Relaxed structures from a DFT study of these cases:
- butanal adsorbed on TiN(111), with a full layer of O in the places of the next N, and H on one O in three
- the reaction O-H* + butanal → O-(butanal·H)* on TiN(111), with a full layer of O in the places of the next N, and H on one O in three
- the reaction butanal → C4H7O* + H* (by C-H scission) on TiN(111), with a full layer of O in the places of the next N, and H on one O in three

They can include metastable forms and reference structures, such as a clean host or a free molecule. Learned potentials proposed many of the starting structures, and made any amorphous part.

A slab (C4H12N36O25Ti48), relaxed in r2SCAN+rVV10 with the first 48 atoms held:
125
Lattice="10.3475 0 0 -5.1737 8.9612 0 0 0 30" pbc="T T F"
O 1.725 0 6
O 6.898 0 6
O -0.862 1.494 6
O 4.312 1.494 6
O 1.725 2.987 6
O 6.898 2.987 6
O -0.862 4.481 6
O 4.312 4.481 6
O -3.449 5.974 6
O 1.725 5.974 6
O -0.862 7.468 6
O 4.312 7.468 6
Ti 3.449 0 6.95
Ti 8.623 0 6.95
Ti 0.862 1.494 6.95
Ti 6.036 1.494 6.95
Ti -1.725 2.987 6.95
Ti 3.449 2.987 6.95
Ti 0.862 4.481 6.95
Ti 6.036 4.481 6.95
Ti -1.725 5.974 6.95
Ti 3.449 5.974 6.95
Ti -4.312 7.468 6.95
Ti 0.862 7.468 6.95
N 0 0 8.17
N 5.174 0 8.17
N 2.587 1.494 8.17
N 7.761 1.494 8.17
N 0 2.987 8.17
N 5.174 2.987 8.17
N -2.587 4.481 8.17
N 2.587 4.481 8.17
N 0 5.974 8.17
N 5.174 5.974 8.17
N -2.587 7.468 8.17
N 2.587 7.468 8.17
Ti 1.725 0 9.389
Ti 6.898 0 9.389
Ti -0.862 1.494 9.389
Ti 4.312 1.494 9.389
Ti 1.725 2.987 9.389
Ti 6.898 2.987 9.389
Ti -0.862 4.481 9.389
Ti 4.312 4.481 9.389
Ti -3.449 5.974 9.389
Ti 1.725 5.974 9.389
Ti -0.862 7.468 9.389
Ti 4.312 7.468 9.389
N 0.861 1.497 10.612
N 6.035 1.496 10.614
N -1.72 2.987 10.614
N 3.454 2.986 10.612
N 0.859 4.477 10.613
N 6.034 4.477 10.611
N -1.727 5.977 10.612
N 3.447 5.978 10.612
N -4.308 7.467 10.612
N 0.865 7.468 10.613
N -1.726 8.957 10.613
N 3.446 8.957 10.611
Ti 5.172 -0.001 11.835
Ti 2.585 1.495 11.833
Ti 7.762 1.492 11.836
Ti 2.587 4.478 11.832
Ti 7.758 4.476 11.834
Ti -0.003 5.974 11.833
Ti 5.172 5.974 11.832
Ti 5.172 8.96 11.831
Ti 0.003 2.984 11.852
Ti 5.175 2.988 11.851
Ti -2.587 7.468 11.852
Ti 2.587 7.468 11.851
N -0.857 1.503 13.066
N 4.316 1.501 13.07
N 1.713 2.988 13.066
N 6.884 2.985 13.069
N -0.859 4.472 13.068
N 4.318 4.467 13.067
N -3.442 5.98 13.065
N 1.73 5.984 13.064
N -0.876 7.465 13.069
N 4.299 7.467 13.065
N 1.731 8.949 13.068
N -3.443 8.952 13.063
Ti 8.666 0.065 14.248
Ti 0.899 1.423 14.237
Ti 3.366 2.983 14.248
Ti 8.541 2.985 14.247
Ti 0.904 4.55 14.243
Ti 3.491 5.903 14.245
Ti 0.779 7.465 14.25
Ti 5.967 7.463 14.242
Ti 3.487 0.056 14.258
Ti 6.079 1.42 14.25
Ti 6.077 4.552 14.251
Ti -1.69 5.912 14.266
O 2.583 1.489 15.275
O 7.764 1.489 15.274
O 2.586 4.479 15.268
O 7.759 4.476 15.269
O 0.002 5.968 15.268
O 5.171 5.974 15.268
O -5.171 8.958 15.281
O 0.001 8.96 15.27
O 0 2.989 15.382
O 5.174 2.987 15.381
O -2.589 7.464 15.365
O 2.586 7.461 15.367
H -0.01 3.044 16.342
H 5.181 2.996 16.343
H 2.61 7.443 16.331
H -2.738 7.484 16.347
H 1.656 0.705 17.196
H 4.206 6.952 17.65
O -3.534 7.747 17.801
C -3.982 8.879 17.817
H 9.695 0.883 18.017
H 2.811 7.967 18.131
C 3.634 7.341 18.497
C 0.043 0.341 18.672
H 3.19 6.494 19.022
H 0.442 1.102 19.358
C 4.524 8.17 19.416
H 5.284 7.528 19.867
H 3.928 8.586 20.231

A slab (C4H12N36O25Ti48), relaxed in r2SCAN+rVV10 with the first 48 atoms held:
125
Lattice="10.3475 0 0 -5.1737 8.9612 0 0 0 30" pbc="T T F"
O 1.725 0 6
O 6.898 0 6
O -0.862 1.494 6
O 4.312 1.494 6
O 1.725 2.987 6
O 6.898 2.987 6
O -0.862 4.481 6
O 4.312 4.481 6
O -3.449 5.974 6
O 1.725 5.974 6
O -0.862 7.468 6
O 4.312 7.468 6
Ti 3.449 0 6.95
Ti 8.623 0 6.95
Ti 0.862 1.494 6.95
Ti 6.036 1.494 6.95
Ti -1.725 2.987 6.95
Ti 3.449 2.987 6.95
Ti 0.862 4.481 6.95
Ti 6.036 4.481 6.95
Ti -1.725 5.974 6.95
Ti 3.449 5.974 6.95
Ti -4.312 7.468 6.95
Ti 0.862 7.468 6.95
N 0 0 8.17
N 5.174 0 8.17
N 2.587 1.494 8.17
N 7.761 1.494 8.17
N 0 2.987 8.17
N 5.174 2.987 8.17
N -2.587 4.481 8.17
N 2.587 4.481 8.17
N 0 5.974 8.17
N 5.174 5.974 8.17
N -2.587 7.468 8.17
N 2.587 7.468 8.17
Ti 1.725 0 9.389
Ti 6.898 0 9.389
Ti -0.862 1.494 9.389
Ti 4.312 1.494 9.389
Ti 1.725 2.987 9.389
Ti 6.898 2.987 9.389
Ti -0.862 4.481 9.389
Ti 4.312 4.481 9.389
Ti -3.449 5.974 9.389
Ti 1.725 5.974 9.389
Ti -0.862 7.468 9.389
Ti 4.312 7.468 9.389
N 0.861 1.497 10.611
N 6.034 1.496 10.614
N -1.72 2.987 10.613
N 3.454 2.986 10.611
N 0.859 4.477 10.613
N 6.034 4.477 10.611
N -1.728 5.976 10.611
N 3.447 5.978 10.612
N -4.308 7.467 10.611
N 0.865 7.468 10.612
N -1.726 8.957 10.612
N 3.446 8.956 10.609
Ti 5.172 -0.001 11.834
Ti 10.345 -0.001 11.829
Ti 2.586 1.496 11.831
Ti 7.762 1.492 11.834
Ti 2.587 4.477 11.831
Ti 7.758 4.477 11.835
Ti -0.003 5.974 11.83
Ti 5.172 5.974 11.831
Ti -2.586 7.467 11.85
Ti 2.588 7.468 11.849
Ti 0.002 2.985 11.851
Ti 5.175 2.987 11.851
N -0.857 1.502 13.065
N 4.316 1.502 13.07
N 1.713 2.987 13.065
N 6.885 2.984 13.068
N -0.86 4.472 13.068
N 4.318 4.468 13.067
N -3.441 5.979 13.065
N 1.731 5.983 13.063
N -0.878 7.465 13.068
N 4.299 7.465 13.064
N -3.442 8.952 13.062
N 1.731 8.95 13.065
Ti 8.665 0.063 14.244
Ti 0.902 1.424 14.238
Ti 6.08 1.421 14.25
Ti 3.367 2.983 14.248
Ti 8.542 2.983 14.247
Ti 0.903 4.549 14.241
Ti 3.49 5.902 14.248
Ti 0.779 7.464 14.244
Ti 5.967 7.461 14.24
Ti 3.488 0.059 14.259
Ti 6.078 4.55 14.251
Ti -1.689 5.91 14.269
O 2.583 1.488 15.274
O 7.766 1.486 15.276
O 2.585 4.479 15.268
O 7.76 4.475 15.268
O 0.003 5.969 15.266
O 5.171 5.973 15.265
O -5.168 8.958 15.272
O 0.003 8.959 15.268
O 0 2.989 15.382
O 5.174 2.985 15.382
O -2.587 7.468 15.365
O 2.58 7.462 15.37
H -0.005 3.046 16.343
H 5.18 2.992 16.344
H -2.725 7.531 16.341
H 2.535 7.456 16.332
H 1.462 0.854 17.449
H 4.165 7.137 17.532
H 9.39 0.749 17.573
O -3.629 7.83 17.771
C -4.218 8.894 17.796
H 2.041 8.588 17.902
C 9.9 0.087 18.284
C 3.979 7.732 18.433
H 1.941 6.999 18.68
C 2.488 7.945 18.669
H 9.937 0.646 19.23
H 4.412 7.149 19.249
H 2.306 8.44 19.626

A slab (C4H12N36O25Ti48), relaxed in r2SCAN+rVV10 with the first 48 atoms held:
125
Lattice="10.3475 0 0 -5.1737 8.9612 0 0 0 30" pbc="T T F"
O 1.725 0 6
O 6.898 0 6
O -0.862 1.494 6
O 4.312 1.494 6
O 1.725 2.987 6
O 6.898 2.987 6
O -0.862 4.481 6
O 4.312 4.481 6
O -3.449 5.974 6
O 1.725 5.974 6
O -0.862 7.468 6
O 4.312 7.468 6
Ti 3.449 0 6.95
Ti 8.623 0 6.95
Ti 0.862 1.494 6.95
Ti 6.036 1.494 6.95
Ti -1.725 2.987 6.95
Ti 3.449 2.987 6.95
Ti 0.862 4.481 6.95
Ti 6.036 4.481 6.95
Ti -1.725 5.974 6.95
Ti 3.449 5.974 6.95
Ti -4.312 7.468 6.95
Ti 0.862 7.468 6.95
N 0 0 8.17
N 5.174 0 8.17
N 2.587 1.494 8.17
N 7.761 1.494 8.17
N 0 2.987 8.17
N 5.174 2.987 8.17
N -2.587 4.481 8.17
N 2.587 4.481 8.17
N 0 5.974 8.17
N 5.174 5.974 8.17
N -2.587 7.468 8.17
N 2.587 7.468 8.17
Ti 1.725 0 9.389
Ti 6.898 0 9.389
Ti -0.862 1.494 9.389
Ti 4.312 1.494 9.389
Ti 1.725 2.987 9.389
Ti 6.898 2.987 9.389
Ti -0.862 4.481 9.389
Ti 4.312 4.481 9.389
Ti -3.449 5.974 9.389
Ti 1.725 5.974 9.389
Ti -0.862 7.468 9.389
Ti 4.312 7.468 9.389
N 0.86 1.498 10.612
N 6.034 1.497 10.613
N -1.721 2.986 10.613
N 3.454 2.986 10.612
N 0.862 4.476 10.614
N 6.034 4.475 10.61
N -1.727 5.976 10.611
N 3.447 5.976 10.612
N -4.308 7.467 10.611
N 0.866 7.468 10.613
N -1.726 8.959 10.612
N 3.445 8.957 10.612
Ti 5.175 0.001 11.837
Ti 2.585 1.497 11.835
Ti 7.758 1.494 11.839
Ti -0.006 2.988 11.847
Ti 5.174 2.986 11.849
Ti 2.589 4.478 11.84
Ti 7.759 4.478 11.834
Ti -0.002 5.972 11.833
Ti 5.173 5.973 11.833
Ti -2.585 7.471 11.842
Ti 2.591 7.461 11.845
Ti 5.174 8.958 11.831
N -0.854 1.502 13.065
N 4.319 1.504 13.069
N 1.717 2.987 13.071
N 6.886 2.979 13.065
N -0.853 4.468 13.067
N 4.312 4.469 13.062
N -3.444 5.983 13.062
N 1.731 5.984 13.069
N -0.877 7.465 13.063
N 4.296 7.466 13.067
N -3.446 8.946 13.063
N 1.727 8.956 13.071
Ti 3.483 0.064 14.239
Ti 8.659 0.07 14.249
Ti 0.902 1.422 14.245
Ti 8.548 2.985 14.242
Ti 6.054 4.519 14.224
Ti -1.685 5.904 14.245
Ti 0.78 7.465 14.245
Ti 5.952 7.457 14.249
Ti 6.064 1.449 14.284
Ti 3.4 2.983 14.265
Ti 0.909 4.546 14.253
Ti 3.491 5.904 14.253
O 2.577 1.484 15.256
O 7.766 1.49 15.261
O -2.588 4.493 15.272
O 2.592 4.478 15.272
O -0.002 5.973 15.263
O 5.179 5.964 15.268
O -0.01 8.952 15.253
O 5.173 8.956 15.26
O -0.001 2.983 15.382
O -2.59 7.465 15.38
O 2.583 7.468 15.384
O 5.189 2.989 15.457
H -0.021 2.973 16.344
H -2.592 7.476 16.343
H 2.575 7.475 16.347
H 6.907 4.115 16.811
C 5.169 3.265 16.941
H 4.544 4.163 16.988
H 3.75 1.69 17.125
H 6.24 0.817 17.302
O 6.446 3.483 17.393
C 4.564 2.111 17.716
H -0.858 8.279 17.701
C 5.56 1.028 18.129
H 4.103 2.541 18.613
C -0.325 8.712 18.552
H 6.182 1.404 18.945
H 0.378 7.958 18.915
H -1.049 8.899 19.349

A slab (C4H12N36O25Ti48), relaxed in r2SCAN+rVV10 with the first 48 atoms held:
125
Lattice="10.3475 0 0 -5.1737 8.9612 0 0 0 30" pbc="T T F"
O 1.725 0 6
O 6.898 0 6
O -0.862 1.494 6
O 4.312 1.494 6
O 1.725 2.987 6
O 6.898 2.987 6
O -0.862 4.481 6
O 4.312 4.481 6
O -3.449 5.974 6
O 1.725 5.974 6
O -0.862 7.468 6
O 4.312 7.468 6
Ti 3.449 0 6.95
Ti 8.623 0 6.95
Ti 0.862 1.494 6.95
Ti 6.036 1.494 6.95
Ti -1.725 2.987 6.95
Ti 3.449 2.987 6.95
Ti 0.862 4.481 6.95
Ti 6.036 4.481 6.95
Ti -1.725 5.974 6.95
Ti 3.449 5.974 6.95
Ti -4.312 7.468 6.95
Ti 0.862 7.468 6.95
N 0 0 8.17
N 5.174 0 8.17
N 2.587 1.494 8.17
N 7.761 1.494 8.17
N 0 2.987 8.17
N 5.174 2.987 8.17
N -2.587 4.481 8.17
N 2.587 4.481 8.17
N 0 5.974 8.17
N 5.174 5.974 8.17
N -2.587 7.468 8.17
N 2.587 7.468 8.17
Ti 1.725 0 9.389
Ti 6.898 0 9.389
Ti -0.862 1.494 9.389
Ti 4.312 1.494 9.389
Ti 1.725 2.987 9.389
Ti 6.898 2.987 9.389
Ti -0.862 4.481 9.389
Ti 4.312 4.481 9.389
Ti -3.449 5.974 9.389
Ti 1.725 5.974 9.389
Ti -0.862 7.468 9.389
Ti 4.312 7.468 9.389
N 0.86 1.496 10.612
N 6.034 1.496 10.614
N -1.72 2.986 10.612
N 3.453 2.986 10.612
N 0.86 4.476 10.612
N 6.033 4.477 10.611
N -1.727 5.977 10.611
N 3.447 5.979 10.613
N -4.308 7.467 10.612
N 0.866 7.467 10.613
N -1.726 8.957 10.612
N 3.446 8.957 10.612
Ti 2.586 1.492 11.833
Ti 7.759 1.493 11.836
Ti 2.589 4.479 11.832
Ti 7.759 4.475 11.831
Ti -0.002 5.972 11.832
Ti 5.17 5.973 11.833
Ti 0.001 8.959 11.835
Ti 5.173 8.958 11.834
Ti 0.002 2.987 11.851
Ti 5.175 2.99 11.85
Ti -2.587 7.468 11.852
Ti 2.586 7.47 11.851
N -0.856 1.502 13.066
N 4.315 1.499 13.07
N 1.712 2.987 13.065
N 6.885 2.984 13.066
N -0.856 4.469 13.065
N 4.316 4.47 13.066
N -3.446 5.983 13.062
N 1.731 5.984 13.067
N -0.874 7.47 13.066
N 4.3 7.467 13.07
N -3.441 8.948 13.068
N 1.731 8.95 13.069
Ti 0.904 1.421 14.245
Ti 6.077 1.421 14.249
Ti 3.366 2.987 14.243
Ti 8.544 2.988 14.243
Ti 6.075 4.548 14.239
Ti 0.902 4.55 14.248
Ti -1.686 5.915 14.241
Ti 3.482 0.061 14.269
Ti 8.663 0.07 14.251
Ti 3.493 5.905 14.25
Ti 0.778 7.465 14.25
Ti 5.963 7.471 14.258
O 5.175 -0.001 15.269
O 10.343 0.002 15.269
O 2.586 1.496 15.268
O 7.761 1.498 15.277
O 2.586 4.478 15.268
O 7.757 4.484 15.272
O -0.001 5.968 15.266
O 5.177 5.97 15.275
O 0.006 2.981 15.37
O 5.17 2.985 15.383
O -2.591 7.465 15.366
O 2.585 7.467 15.382
H 0.03 2.95 16.333
H 5.122 2.952 16.344
H -2.573 7.314 16.342
H 2.573 7.47 16.344
H 6.266 5.35 17.431
H 7.519 3.278 17.557
H -0.545 4.478 17.562
C -3.033 5.345 17.787
O -2.382 6.372 17.771
H -0.794 1.918 17.859
C 7.846 4.039 18.277
C -0.991 4.011 18.447
C -0.467 2.594 18.658
H 0.623 2.568 18.702
H 7.323 3.798 19.214
H -0.698 4.651 19.282
H -0.843 2.17 19.592

A slab (C4H12N36O25Ti48), relaxed in r2SCAN+rVV10 with the first 48 atoms held:
125
Lattice="10.3475 0 0 -5.1737 8.9612 0 0 0 30" pbc="T T F"
O 1.725 0 6
O 6.898 0 6
O -0.862 1.494 6
O 4.312 1.494 6
O 1.725 2.987 6
O 6.898 2.987 6
O -0.862 4.481 6
O 4.312 4.481 6
O -3.449 5.974 6
O 1.725 5.974 6
O -0.862 7.468 6
O 4.312 7.468 6
Ti 3.449 0 6.95
Ti 8.623 0 6.95
Ti 0.862 1.494 6.95
Ti 6.036 1.494 6.95
Ti -1.725 2.987 6.95
Ti 3.449 2.987 6.95
Ti 0.862 4.481 6.95
Ti 6.036 4.481 6.95
Ti -1.725 5.974 6.95
Ti 3.449 5.974 6.95
Ti -4.312 7.468 6.95
Ti 0.862 7.468 6.95
N 0 0 8.17
N 5.174 0 8.17
N 2.587 1.494 8.17
N 7.761 1.494 8.17
N 0 2.987 8.17
N 5.174 2.987 8.17
N -2.587 4.481 8.17
N 2.587 4.481 8.17
N 0 5.974 8.17
N 5.174 5.974 8.17
N -2.587 7.468 8.17
N 2.587 7.468 8.17
Ti 1.725 0 9.389
Ti 6.898 0 9.389
Ti -0.862 1.494 9.389
Ti 4.312 1.494 9.389
Ti 1.725 2.987 9.389
Ti 6.898 2.987 9.389
Ti -0.862 4.481 9.389
Ti 4.312 4.481 9.389
Ti -3.449 5.974 9.389
Ti 1.725 5.974 9.389
Ti -0.862 7.468 9.389
Ti 4.312 7.468 9.389
N 0.861 1.496 10.612
N 6.034 1.498 10.614
N -1.722 2.987 10.613
N 3.454 2.986 10.611
N 0.861 4.476 10.612
N 6.032 4.477 10.611
N -1.728 5.976 10.612
N 3.448 5.977 10.612
N -4.307 7.465 10.612
N 0.867 7.47 10.613
N -1.727 8.958 10.612
N 3.445 8.958 10.613
Ti 5.174 0.002 11.837
Ti 2.586 1.496 11.835
Ti 7.756 1.495 11.84
Ti -0.001 2.986 11.843
Ti 5.174 2.987 11.85
Ti 2.587 4.48 11.833
Ti 7.754 4.478 11.838
Ti 0 5.975 11.828
Ti 5.172 5.976 11.838
Ti -2.585 7.471 11.845
Ti 2.594 7.461 11.846
Ti 5.174 8.954 11.834
N -0.852 1.502 13.065
N 4.32 1.501 13.066
N 1.711 2.986 13.065
N 6.885 2.98 13.067
N -0.854 4.468 13.062
N 4.317 4.472 13.065
N -3.446 5.979 13.07
N 1.731 5.986 13.064
N -0.876 7.465 13.063
N 4.298 7.464 13.07
N -3.445 8.945 13.066
N 1.726 8.959 13.07
Ti 3.484 0.066 14.242
Ti 8.665 0.063 14.244
Ti 3.394 2.977 14.241
Ti 8.545 2.989 14.247
Ti 0.908 4.548 14.246
Ti -1.684 5.902 14.246
Ti 3.488 5.908 14.249
Ti 0.782 7.469 14.243
Ti 0.905 1.42 14.25
Ti 6.057 1.453 14.281
Ti 6.07 4.508 14.252
Ti 5.955 7.455 14.254
O 7.775 1.49 15.25
O 2.585 1.49 15.265
O -2.574 4.485 15.251
O 2.581 4.481 15.258
O 0.001 5.974 15.261
O 5.174 5.961 15.297
O -0.004 8.952 15.262
O 5.174 8.957 15.265
O 0.002 2.986 15.378
O -2.584 7.463 15.384
O 2.581 7.471 15.385
O 5.142 2.994 15.459
H -0.016 2.995 16.34
H -2.561 7.474 16.346
H 2.554 7.49 16.348
C 4.855 3.244 16.923
H 3.853 3.679 16.894
H 5.631 4.983 16.976
H 4.296 1.22 17.153
H 6.901 1.472 17.221
O 5.777 4.132 17.422
C 4.863 1.961 17.719
H 0.577 8.293 17.8
C 6.24 1.42 18.086
H 4.29 2.165 18.63
C 0.986 8.943 18.58
H 6.687 2.061 18.851
H 1.97 8.563 18.866
H 0.337 8.851 19.455

A slab (C4H12N36O25Ti48), relaxed in r2SCAN+rVV10 with the first 48 atoms held:
125
Lattice="10.3475 0 0 -5.1737 8.9612 0 0 0 30" pbc="T T F"
O 1.725 0 6
O 6.898 0 6
O -0.862 1.494 6
O 4.312 1.494 6
O 1.725 2.987 6
O 6.898 2.987 6
O -0.862 4.481 6
O 4.312 4.481 6
O -3.449 5.974 6
O 1.725 5.974 6
O -0.862 7.468 6
O 4.312 7.468 6
Ti 3.449 0 6.95
Ti 8.623 0 6.95
Ti 0.862 1.494 6.95
Ti 6.036 1.494 6.95
Ti -1.725 2.987 6.95
Ti 3.449 2.987 6.95
Ti 0.862 4.481 6.95
Ti 6.036 4.481 6.95
Ti -1.725 5.974 6.95
Ti 3.449 5.974 6.95
Ti -4.312 7.468 6.95
Ti 0.862 7.468 6.95
N 0 0 8.17
N 5.174 0 8.17
N 2.587 1.494 8.17
N 7.761 1.494 8.17
N 0 2.987 8.17
N 5.174 2.987 8.17
N -2.587 4.481 8.17
N 2.587 4.481 8.17
N 0 5.974 8.17
N 5.174 5.974 8.17
N -2.587 7.468 8.17
N 2.587 7.468 8.17
Ti 1.725 0 9.389
Ti 6.898 0 9.389
Ti -0.862 1.494 9.389
Ti 4.312 1.494 9.389
Ti 1.725 2.987 9.389
Ti 6.898 2.987 9.389
Ti -0.862 4.481 9.389
Ti 4.312 4.481 9.389
Ti -3.449 5.974 9.389
Ti 1.725 5.974 9.389
Ti -0.862 7.468 9.389
Ti 4.312 7.468 9.389
N 0.859 1.497 10.612
N 6.034 1.496 10.614
N -1.72 2.986 10.614
N 3.454 2.987 10.612
N 0.86 4.477 10.612
N 6.034 4.476 10.612
N -1.728 5.977 10.611
N 3.447 5.978 10.612
N -4.308 7.467 10.613
N 0.866 7.467 10.612
N -1.727 8.957 10.612
N 3.447 8.957 10.611
Ti 2.586 1.493 11.832
Ti 7.76 1.491 11.837
Ti 2.587 4.479 11.832
Ti 7.759 4.478 11.835
Ti -0.005 5.973 11.831
Ti 5.172 5.972 11.834
Ti -0.002 8.959 11.833
Ti 5.172 8.96 11.832
Ti 0.002 2.989 11.852
Ti 5.176 2.986 11.851
Ti -2.587 7.467 11.85
Ti 2.587 7.468 11.852
N -0.859 1.498 13.071
N 4.317 1.504 13.067
N 1.712 2.986 13.065
N 6.885 2.986 13.069
N -0.858 4.468 13.067
N 4.317 4.471 13.069
N -3.443 5.983 13.066
N 1.732 5.979 13.06
N -0.877 7.467 13.066
N 4.297 7.468 13.068
N -3.443 8.949 13.065
N 1.734 8.953 13.066
Ti 3.49 0.07 14.247
Ti 0.903 1.42 14.245
Ti 3.365 2.989 14.248
Ti 8.542 2.984 14.25
Ti 0.901 4.551 14.245
Ti 6.079 4.55 14.249
Ti -1.681 5.902 14.249
Ti 0.798 7.466 14.228
Ti 5.955 7.465 14.242
Ti 8.659 0.057 14.272
Ti 6.076 1.419 14.251
Ti 3.487 5.914 14.26
O 2.586 1.491 15.269
O 7.758 1.492 15.272
O -2.586 4.481 15.275
O 2.582 4.48 15.269
O 0 5.974 15.281
O 5.176 5.971 15.266
O -5.17 8.959 15.267
O -0.003 8.956 15.272
O 0.004 2.983 15.366
O 5.172 2.987 15.381
O -2.591 7.468 15.384
O 2.584 7.462 15.365
H 0.036 2.998 16.33
H 5.167 2.998 16.343
H 2.475 7.351 16.345
H -2.651 7.485 16.344
H 0.174 7.775 17.218
H 1.255 4.136 17.664
O 1.837 6.804 17.806
C 0.632 6.976 17.828
H -1.115 5.839 18.017
H -0.326 3.433 18.127
C 0.623 3.833 18.504
C -0.303 6.178 18.677
H 1.13 3.026 19.033
C 0.338 5.017 19.421
H -0.774 6.897 19.362
H 1.27 5.362 19.876
H -0.321 4.703 20.234

A slab (C4H12N36O25Ti48), relaxed in r2SCAN+rVV10 with the first 48 atoms held:
125
Lattice="10.3475 0 0 -5.1737 8.9612 0 0 0 30" pbc="T T F"
O 1.725 0 6
O 6.898 0 6
O -0.862 1.494 6
O 4.312 1.494 6
O 1.725 2.987 6
O 6.898 2.987 6
O -0.862 4.481 6
O 4.312 4.481 6
O -3.449 5.974 6
O 1.725 5.974 6
O -0.862 7.468 6
O 4.312 7.468 6
Ti 3.449 0 6.95
Ti 8.623 0 6.95
Ti 0.862 1.494 6.95
Ti 6.036 1.494 6.95
Ti -1.725 2.987 6.95
Ti 3.449 2.987 6.95
Ti 0.862 4.481 6.95
Ti 6.036 4.481 6.95
Ti -1.725 5.974 6.95
Ti 3.449 5.974 6.95
Ti -4.312 7.468 6.95
Ti 0.862 7.468 6.95
N 0 0 8.169
N 5.174 0 8.169
N 2.587 1.494 8.169
N 7.761 1.494 8.169
N 0 2.987 8.169
N 5.174 2.987 8.169
N -2.587 4.481 8.169
N 2.587 4.481 8.169
N 0 5.974 8.169
N 5.174 5.974 8.169
N -2.587 7.468 8.169
N 2.587 7.468 8.169
Ti 1.725 0 9.389
Ti 6.898 0 9.389
Ti -0.862 1.494 9.389
Ti 4.312 1.494 9.389
Ti 1.725 2.987 9.389
Ti 6.898 2.987 9.389
Ti -0.862 4.481 9.389
Ti 4.312 4.481 9.389
Ti -3.449 5.974 9.389
Ti 1.725 5.974 9.389
Ti -0.862 7.468 9.389
Ti 4.312 7.468 9.389
N 8.621 -0.001 10.611
N 0.863 1.499 10.612
N 6.039 1.491 10.612
N -1.718 2.986 10.614
N 3.457 2.985 10.614
N 0.862 4.478 10.616
N 6.032 4.477 10.613
N -1.733 5.975 10.613
N 3.447 5.976 10.61
N 0.862 7.465 10.609
N 6.033 7.471 10.612
N -1.727 8.957 10.612
Ti -0.006 0.014 11.842
Ti 5.171 -0.001 11.832
Ti 2.587 1.494 11.84
Ti 7.764 1.503 11.827
Ti 5.192 2.968 11.847
Ti 2.594 4.47 11.825
Ti 7.758 4.471 11.847
Ti -0.014 5.978 11.822
Ti 5.173 5.972 11.831
Ti -2.599 7.468 11.839
Ti 2.581 7.469 11.85
Ti -0.001 2.987 11.86
N 4.306 1.509 13.056
N 9.481 1.496 13.083
N 1.712 2.983 13.07
N 6.891 2.991 13.066
N -0.86 4.466 13.064
N 4.307 4.482 13.072
N -3.44 5.987 13.064
N 1.731 5.981 13.058
N -0.858 7.468 13.073
N 4.304 7.45 13.051
N -3.439 8.949 13.067
N 1.725 8.952 13.055
Ti 3.496 0.061 14.244
Ti 6.032 1.445 14.184
Ti 8.569 3 14.233
Ti 0.904 4.549 14.232
Ti 6.065 4.549 14.242
Ti -1.687 5.902 14.246
Ti 5.962 7.47 14.245
Ti 3.487 8.928 14.237
Ti 0.906 1.419 14.253
Ti 3.37 2.997 14.261
Ti 3.451 5.982 14.334
Ti 0.849 7.458 14.31
O 2.577 7.466 15.247
O 10.345 0.001 15.268
O 2.594 1.491 15.268
O 2.588 4.485 15.261
O 7.751 4.486 15.258
O -0.006 5.976 15.263
O 5.17 5.97 15.261
O 0.004 8.959 15.295
O 0.011 3.001 15.375
O 5.179 2.994 15.358
O -2.589 7.465 15.38
O 7.733 1.448 15.473
H 5.366 2.864 16.303
H 0.036 3.068 16.337
H -2.597 7.461 16.342
H 5.671 0.826 16.917
C 7.559 1.061 16.894
H 2.45 8.932 16.877
H -1.946 3.705 17.192
H -0.75 1.376 17.317
O 6.295 1.453 17.335
C 8.639 1.632 17.78
C 8.535 3.118 18.104
H 0.338 3.482 18.303
H 8.601 1.057 18.712
H 7.634 3.288 18.698
C -0.591 3.612 18.871
H -0.672 4.673 19.109
H -0.462 3.063 19.807
